Relaxed point defects in GaPZnS (Pmn21)

Each is one defect in a periodic cell, named by the atoms that it adds and removes. Nearby atoms may have rearranged, and its site needn't be the most stable one. Unless it was free, the lattice is the bulk crystal's, which may come from another functional.

Cu in place of one Zn atom (CuGa12P12S12Zn11, atomic moments summing to 0.7 μB), relaxed in HSE06:
48
Lattice="3.8236 -6.6415 6.2973 3.8236 -6.6415 -6.2973 7.6473 6.6415 0" pbc="T T T"
P 7.674 -6.086 -3.971
P 3.833 -6.018 -3.948
S 5.735 -2.821 -3.897
S 9.584 -2.709 -3.878
Ga 5.721 -0.579 -3.158
Ga 5.752 -7.125 -3.146
Cu 3.828 -3.876 -3.085
Zn 7.666 -3.905 -3.112
Zn 11.477 -3.901 -3.107
Ga 9.548 -0.472 -3.137
P 5.736 -7.181 -0.81
P 9.569 -7.192 -0.813
P 5.745 -0.57 -0.815
P 1.912 -0.548 -0.807
P 9.569 -0.547 -0.803
S 7.65 -10.51 -0.742
S 3.811 -3.919 -0.746
S 7.649 -3.903 -0.73
S 11.472 -3.89 -0.73
S 7.645 2.743 -0.735
Ga 7.66 -12.722 -0.011
Zn 9.582 -9.368 0.047
Ga 3.828 -6.116 0.017
Ga 7.655 -6.132 -0.002
Ga 11.476 -6.119 -0.006
Zn 5.72 -2.756 0.034
Zn 1.921 -2.74 0.031
Zn 9.555 -2.736 0.039
Ga 3.838 0.508 -0.016
Ga 7.652 0.514 -0.007
Zn 5.744 3.911 0.038
Zn 5.731 -9.357 0.053
P 7.642 -6.128 2.341
P 11.441 -6.104 2.335
P 7.642 0.552 2.337
S 5.735 -9.439 2.408
P 3.82 -6.104 2.356
S 5.741 -2.767 2.411
S 9.545 -2.755 2.418
S 1.903 -2.72 2.415
Ga 5.725 -7.205 3.141
Ga 5.741 -0.536 3.144
Ga 9.55 -0.521 3.15
Zn 3.811 -3.911 3.186
Zn 7.645 -3.941 3.187
Zn 11.459 -3.909 3.18
P 9.572 -0.539 5.498
S 7.659 -3.901 5.565

Cu in place of one Zn atom (CuGa12P12S12Zn11, charge -1), relaxed in HSE06:
48
Lattice="3.8236 -6.6415 6.2973 3.8236 -6.6415 -6.2973 7.6473 6.6415 0" pbc="T T T"
P 7.637 -6.105 -3.958
P 3.818 -6.025 -3.933
S 5.718 -2.77 -3.868
S 9.566 -2.758 -3.883
Ga 5.69 -7.149 -3.172
Ga 5.741 -0.564 -3.167
Ga 9.589 -0.503 -3.178
Cu 3.811 -3.925 -3.083
Zn 7.622 -3.906 -3.131
Zn 11.478 -3.911 -3.116
P 5.728 -7.178 -0.823
P 9.563 -7.186 -0.804
P 1.913 -0.551 -0.823
P 5.744 -0.545 -0.813
P 9.585 -0.541 -0.825
S 7.65 -10.539 -0.721
S 3.819 -3.887 -0.737
S 7.643 -3.886 -0.736
S 11.473 -3.893 -0.733
S 7.642 2.748 -0.73
Ga 7.664 -12.773 0.043
Ga 3.832 -6.077 0.002
Ga 7.641 -6.117 -0.006
Ga 11.481 -6.121 0.004
Zn 1.937 -2.736 0.033
Zn 5.705 -2.737 0.032
Zn 9.557 -2.724 0.03
Ga 3.823 0.513 -0.007
Ga 7.665 0.514 -0.015
Zn 5.736 3.917 0.039
Zn 5.742 -9.352 0.062
Zn 9.562 -9.364 0.086
P 7.648 -6.11 2.34
P 11.467 -6.093 2.345
P 7.641 0.539 2.334
S 5.76 -9.412 2.411
P 3.828 -6.101 2.352
S 1.919 -2.758 2.419
S 5.74 -2.756 2.422
S 9.559 -2.757 2.411
Ga 5.733 -7.213 3.126
Ga 5.726 -0.526 3.148
Ga 9.559 -0.525 3.14
Zn 3.817 -3.925 3.211
Zn 7.648 -3.93 3.186
Zn 11.506 -3.895 3.172
P 9.573 -0.535 5.481
S 7.649 -3.893 5.567

Cu in place of one Zn atom (CuGa12P12S12Zn11, charge +1, atomic moments summing to 1.4 μB), relaxed in HSE06:
48
Lattice="3.8236 -6.6415 6.2973 3.8236 -6.6415 -6.2973 7.6473 6.6415 0" pbc="T T T"
P 7.666 -6.086 -3.957
P 3.832 -6.006 -3.925
S 5.731 -2.817 -3.895
S 9.587 -2.699 -3.883
Ga 5.749 -7.135 -3.158
Ga 5.717 -0.58 -3.161
Cu 3.821 -3.862 -3.077
Zn 7.669 -3.897 -3.116
Zn 11.476 -3.894 -3.112
Ga 9.538 -0.475 -3.142
P 5.744 -7.186 -0.804
P 9.569 -7.193 -0.809
S 3.813 -3.937 -0.751
P 5.743 -0.569 -0.809
P 1.917 -0.546 -0.8
P 9.567 -0.55 -0.796
S 7.648 -10.514 -0.73
S 7.652 -3.906 -0.732
S 11.473 -3.893 -0.73
S 7.647 2.74 -0.733
Ga 7.66 -12.729 -0.019
Zn 5.728 -9.372 0.048
Zn 9.577 -9.377 0.045
Ga 3.831 -6.138 0.008
Ga 7.659 -6.129 -0.005
Ga 11.476 -6.122 -0.01
Zn 1.921 -2.752 0.02
Zn 5.725 -2.764 0.028
Zn 9.556 -2.748 0.038
Ga 3.84 0.512 -0.018
Ga 7.65 0.513 -0.007
Zn 5.742 3.899 0.033
P 11.439 -6.098 2.343
P 7.641 0.553 2.348
S 5.737 -9.428 2.413
P 3.821 -6.093 2.368
P 7.643 -6.115 2.353
S 5.734 -2.759 2.403
S 1.908 -2.716 2.406
S 9.547 -2.741 2.416
Ga 5.729 -7.199 3.127
Ga 5.737 -0.539 3.138
Ga 9.549 -0.52 3.141
Zn 3.812 -3.898 3.195
Zn 7.643 -3.922 3.186
Zn 11.458 -3.898 3.182
P 9.574 -0.54 5.506
S 7.656 -3.899 5.567

Cu in place of one Zn atom (CuGa12P12S12Zn11, charge +3), loosely relaxed in HSE06:
48
Lattice="3.8236 -6.6415 6.2973 3.8236 -6.6415 -6.2973 7.6473 6.6415 0" pbc="T T T"
P 4.576 -5.468 -4.216
S 5.585 -3.703 -4.161
P 7.81 -6.209 -3.983
S 9.506 -2.774 -3.872
Ga 5.912 -7.169 -3.047
Zn 7.795 -4.138 -2.984
Zn 11.452 -3.91 -3.025
Ga 5.712 -0.089 -3.006
Cu 3.627 -3.7 -2.935
Ga 9.065 -0.79 -2.903
S 7.538 -10.424 -0.902
P 5.729 -7.152 -0.771
P 9.577 -7.217 -0.774
P 5.772 -0.565 -0.78
P 1.912 -0.502 -0.779
S 3.757 -3.87 -0.696
S 7.643 -3.901 -0.703
S 11.427 -3.879 -0.686
P 9.547 -0.569 -0.704
S 7.631 2.748 -0.686
Ga 7.634 -12.574 -0.199
Zn 9.506 -9.444 -0.185
Zn 5.669 -9.335 0.047
Ga 3.826 -6.075 -0.004
Ga 7.673 -6.129 -0.008
Ga 11.473 -6.107 -0.041
Zn 5.705 -2.778 0.025
Ga 3.858 0.52 -0.024
Zn 5.73 3.911 0.027
Zn 9.534 -2.753 0.144
Zn 1.857 -2.69 0.057
Ga 7.648 0.547 0.082
P 3.793 -6.09 2.328
P 7.592 -6.119 2.32
P 11.481 -6.018 2.31
S 5.669 -9.381 2.4
S 5.734 -2.808 2.382
S 1.787 -2.648 2.413
P 7.658 0.561 2.409
S 9.525 -2.754 2.489
Zn 3.727 -3.871 3.033
Ga 5.679 -7.162 3.156
Zn 7.621 -3.93 3.188
Ga 5.831 -0.644 3.182
Ga 9.565 -0.519 3.184
Zn 11.46 -3.836 3.263
S 7.664 -3.908 5.559
P 9.586 -0.526 5.554

Cu in place of one Zn atom (CuGa12P12S12Zn11, charge +2, atomic moments summing to 0.7 μB), relaxed in HSE06:
48
Lattice="3.8236 -6.6415 6.2973 3.8236 -6.6415 -6.2973 7.6473 6.6415 0" pbc="T T T"
P 7.669 -6.088 -3.962
P 3.832 -6.006 -3.928
S 5.725 -2.832 -3.898
S 9.581 -2.699 -3.891
Ga 5.75 -7.132 -3.156
Ga 5.71 -0.577 -3.156
Cu 3.82 -3.862 -3.087
Zn 7.669 -3.892 -3.116
Zn 11.468 -3.883 -3.115
Ga 9.53 -0.469 -3.137
P 5.754 -7.199 -0.804
P 9.574 -7.213 -0.812
S 3.819 -3.956 -0.772
P 1.914 -0.557 -0.801
P 5.751 -0.586 -0.811
P 9.568 -0.561 -0.797
S 7.653 -10.517 -0.746
S 7.658 -3.914 -0.738
S 11.479 -3.908 -0.739
S 7.651 2.731 -0.741
Ga 7.668 -12.73 -0.02
Zn 5.733 -9.39 0.048
Zn 9.587 -9.4 0.045
Ga 3.843 -6.156 0.008
Ga 7.675 -6.141 -0.008
Ga 11.487 -6.138 -0.013
Zn 1.932 -2.771 0.014
Zn 5.731 -2.787 0.027
Zn 9.567 -2.765 0.036
Ga 3.851 0.491 -0.018
Ga 7.661 0.505 -0.005
Zn 5.746 3.882 0.03
P 7.642 -6.122 2.346
P 11.435 -6.102 2.333
P 7.64 0.556 2.346
S 5.737 -9.442 2.41
P 3.815 -6.098 2.361
S 5.729 -2.768 2.397
S 9.541 -2.752 2.408
S 1.9 -2.72 2.396
Ga 5.721 -7.195 3.131
Ga 5.734 -0.541 3.138
Ga 9.54 -0.521 3.142
Zn 3.803 -3.893 3.187
Zn 7.636 -3.921 3.186
Zn 11.448 -3.893 3.181
P 9.582 -0.553 5.504
S 7.662 -3.921 5.56
